Relaxed structures: Fm-3m Rb2Se(111) on Fm-3m LiF(100)

3 cells of Rb2Se(111) on 10 of LiF(100), with [10-1] along [011]; the film is strained by −0.8% and −4.5% in the plane and +2.6% along its normal. The learned potential PET-MAD placed the film on the substrate, for up to three pairs of terminations. DFT then relaxed up to 6 Å on each side of the interface, with the rest of the substrate held and the rest of the film rigid, and the same atoms of each slab alone.

The interface (90 F, 90 Li, 24 Rb and 12 Se atoms), relaxed in r2SCAN+rVV10:
216
Lattice="-5.6093 0 0 -2.8046 -14.0232 0 0 0 50.4" pbc="T T F"
F -7.007 -12.621 7.464
F -4.202 -12.621 7.464
Li -5.608 -11.221 7.546
Li -2.803 -11.221 7.546
F -7.007 -9.817 7.464
F -4.202 -9.817 7.464
Li -5.608 -8.416 7.546
Li -2.803 -8.416 7.546
F -7.007 -7.012 7.464
F -4.202 -7.012 7.464
Li -5.608 -5.611 7.546
Li -2.803 -5.611 7.546
F -4.202 -4.207 7.464
F -1.398 -4.207 7.464
Li -5.608 -2.807 7.546
Li -2.803 -2.807 7.546
F -4.202 -1.403 7.464
F -1.398 -1.403 7.464
Li -5.608 -0.002 7.546
Li -2.803 -0.002 7.546
Li -7.007 -12.619 9.479
Li -4.203 -12.619 9.479
F -5.607 -11.219 9.49
F -2.802 -11.219 9.49
Li -7.007 -9.815 9.479
Li -4.203 -9.815 9.479
F -5.607 -8.415 9.49
F -2.802 -8.415 9.49
Li -7.007 -7.01 9.479
Li -4.203 -7.01 9.479
F -5.607 -5.61 9.49
F -2.802 -5.61 9.49
Li -4.203 -4.205 9.479
Li -1.398 -4.205 9.479
F -5.607 -2.805 9.49
F -2.802 -2.805 9.49
Li -4.203 -1.401 9.479
Li -1.398 -1.401 9.479
F -5.607 -0.001 9.49
F -2.802 -0.001 9.49
F -7.012 -12.621 11.479
F -4.207 -12.621 11.479
Li -5.609 -11.219 11.479
Li -2.805 -11.219 11.479
F -7.012 -9.816 11.479
F -4.207 -9.816 11.479
Li -5.609 -8.414 11.479
Li -2.805 -8.414 11.479
F -4.207 -7.012 11.479
F -1.402 -7.012 11.479
Li -5.609 -5.609 11.479
Li -2.805 -5.609 11.479
F -4.207 -4.207 11.479
F -1.402 -4.207 11.479
Li -5.609 -2.805 11.479
Li -2.805 -2.805 11.479
F -4.207 -1.402 11.479
F -1.402 -1.402 11.479
Li -2.805 0 11.479
Li 0 0 11.479
Li -7.012 -12.621 13.462
Li -4.207 -12.621 13.462
F -5.609 -11.219 13.462
F -2.805 -11.219 13.462
Li -7.012 -9.816 13.462
Li -4.207 -9.816 13.462
F -5.609 -8.414 13.462
F -2.805 -8.414 13.462
Li -4.207 -7.012 13.462
Li -1.402 -7.012 13.462
F -5.609 -5.609 13.462
F -2.805 -5.609 13.462
Li -4.207 -4.207 13.462
Li -1.402 -4.207 13.462
F -5.609 -2.805 13.462
F -2.805 -2.805 13.462
Li -4.207 -1.402 13.462
Li -1.402 -1.402 13.462
F -2.805 0 13.462
F 0 0 13.462
F -7.012 -12.621 15.445
F -4.207 -12.621 15.445
Li -5.609 -11.219 15.445
Li -2.805 -11.219 15.445
F -7.012 -9.816 15.445
F -4.207 -9.816 15.445
Li -5.609 -8.414 15.445
Li -2.805 -8.414 15.445
F -4.207 -7.012 15.445
F -1.402 -7.012 15.445
Li -5.609 -5.609 15.445
Li -2.805 -5.609 15.445
F -4.207 -4.207 15.445
F -1.402 -4.207 15.445
Li -5.609 -2.805 15.445
Li -2.805 -2.805 15.445
F -4.207 -1.402 15.445
F -1.402 -1.402 15.445
Li -2.805 0 15.445
Li 0 0 15.445
Li -7.012 -12.621 17.429
Li -4.207 -12.621 17.429
F -5.609 -11.219 17.429
F -2.805 -11.219 17.429
Li -7.012 -9.816 17.429
Li -4.207 -9.816 17.429
F -5.609 -8.414 17.429
F -2.805 -8.414 17.429
Li -4.207 -7.012 17.429
Li -1.402 -7.012 17.429
F -5.609 -5.609 17.429
F -2.805 -5.609 17.429
Li -4.207 -4.207 17.429
Li -1.402 -4.207 17.429
F -5.609 -2.805 17.429
F -2.805 -2.805 17.429
Li -4.207 -1.402 17.429
Li -1.402 -1.402 17.429
F -2.805 0 17.429
F 0 0 17.429
Li -5.611 -14.021 19.423
Li -2.806 -14.02 19.413
F -7.011 -12.617 19.424
F -4.208 -12.617 19.424
Li -5.61 -11.219 19.419
Li -2.806 -11.222 19.421
F -7.014 -9.82 19.425
F -4.205 -9.819 19.425
Li -5.611 -8.41 19.412
Li -2.806 -8.408 19.425
F -4.203 -7.009 19.419
F -1.405 -7.009 19.419
Li -5.61 -5.608 19.419
Li -2.806 -5.606 19.418
F -4.207 -4.207 19.422
F -1.403 -4.207 19.422
Li -5.61 -2.811 19.423
Li -2.805 -2.814 19.419
F -4.207 -1.402 19.422
F -1.402 -1.402 19.422
F -5.61 -14.017 21.425
F -2.805 -14.017 21.39
Li -7.002 -12.618 21.438
Li -4.219 -12.618 21.438
F -5.61 -11.223 21.429
F -2.805 -11.22 21.44
Li -7.024 -9.821 21.419
Li -4.197 -9.822 21.419
F -5.609 -8.408 21.374
F -2.804 -8.406 21.428
Li -7.003 -6.987 21.427
Li -4.217 -6.988 21.428
F -5.609 -5.608 21.411
F -2.804 -5.609 21.427
Li -4.23 -4.227 21.445
Li -1.379 -4.227 21.446
F -5.609 -2.81 21.426
F -2.804 -2.811 21.403
Li -4.198 -1.398 21.408
Li -1.413 -1.398 21.408
Li -5.611 -8.388 23.22
Li -2.806 -5.649 23.347
Li -2.806 -2.755 23.292
Li -5.61 -0.031 23.256
Li -5.61 -11.229 23.397
F -6.983 -9.795 23.421
F -4.236 -9.795 23.422
Li -2.804 -8.42 23.428
Li -5.609 -2.809 23.395
F -4.22 -1.402 23.407
F -1.39 -1.402 23.406
F -7.031 -12.629 23.486
F -4.19 -12.629 23.486
Li -2.805 -11.161 23.453
F -7.005 -7.028 23.461
F -4.215 -7.028 23.461
F -4.18 -4.193 23.481
F -1.428 -4.193 23.482
Li -2.805 -0.026 23.555
Li -5.609 -5.6 23.765
Rb -5.598 -8.653 26.109
Rb -2.8 -13.289 26.182
Rb -2.794 -3.905 26.161
Se -5.598 -5.479 27.193
Se -2.795 -10.145 27.297
Se -2.799 -0.782 27.322
Rb -5.599 -11.666 28.546
Rb -2.791 -7 28.506
Rb -5.601 -2.331 28.537
Rb -2.794 -10.197 30.79
Rb -5.598 -5.522 30.79
Rb -2.794 -0.848 30.79
Se -5.598 -11.724 32.016
Se -2.793 -7.05 32.016
Se -5.598 -2.375 32.016
Rb -2.794 -13.251 33.243
Rb -5.598 -8.577 33.243
Rb -2.794 -3.902 33.243
Rb -5.598 -11.755 35.526
Rb -2.794 -7.081 35.526
Rb -5.598 -2.406 35.526
Se -2.793 -13.282 36.753
Se -5.598 -8.608 36.753
Se -2.793 -3.933 36.753
Rb -2.794 -10.135 37.98
Rb -5.598 -5.461 37.98
Rb -2.794 -0.786 37.98
Rb -2.793 -13.324 40.238
Rb -5.598 -8.649 40.238
Rb -2.793 -3.975 40.238
Se -2.793 -10.168 41.519
Se -5.598 -5.494 41.519
Se -2.793 -0.819 41.519
Rb -5.598 -11.71 42.799
Rb -2.794 -7.035 42.799
Rb -5.598 -2.361 42.799

The strained slab of Fm-3m Rb2Se(111) alone (24 Rb and 12 Se atoms), relaxed in r2SCAN+rVV10:
36
Lattice="-5.6093 0 0 -2.8046 -14.0232 0 0 0 30.24" pbc="T T F"
Rb -2.794 -13.271 6.77
Rb -5.599 -8.597 6.769
Rb -2.794 -3.922 6.77
Se -2.794 -10.132 8.001
Se -5.598 -5.457 8.001
Se -2.794 -0.783 8.001
Rb -5.598 -11.66 9.271
Rb -2.793 -6.986 9.271
Rb -5.598 -2.312 9.271
Rb -2.788 -10.192 11.524
Rb -5.593 -5.518 11.524
Rb -2.788 -0.843 11.524
Se -5.593 -11.719 12.751
Se -2.788 -7.045 12.751
Se -5.593 -2.371 12.751
Rb -2.789 -13.247 13.978
Rb -5.593 -8.572 13.978
Rb -2.789 -3.898 13.978
Rb -5.593 -11.75 16.261
Rb -2.788 -7.076 16.261
Rb -5.593 -2.401 16.261
Se -2.788 -13.278 17.487
Se -5.593 -8.603 17.487
Se -2.788 -3.929 17.487
Rb -2.789 -10.13 18.715
Rb -5.593 -5.456 18.715
Rb -2.789 -0.781 18.715
Rb -2.788 -13.319 20.972
Rb -5.592 -8.645 20.972
Rb -2.788 -3.97 20.972
Se -2.788 -10.164 22.254
Se -5.593 -5.489 22.254
Se -2.788 -0.815 22.254
Rb -5.593 -11.705 23.534
Rb -2.788 -7.031 23.534
Rb -5.593 -2.356 23.534
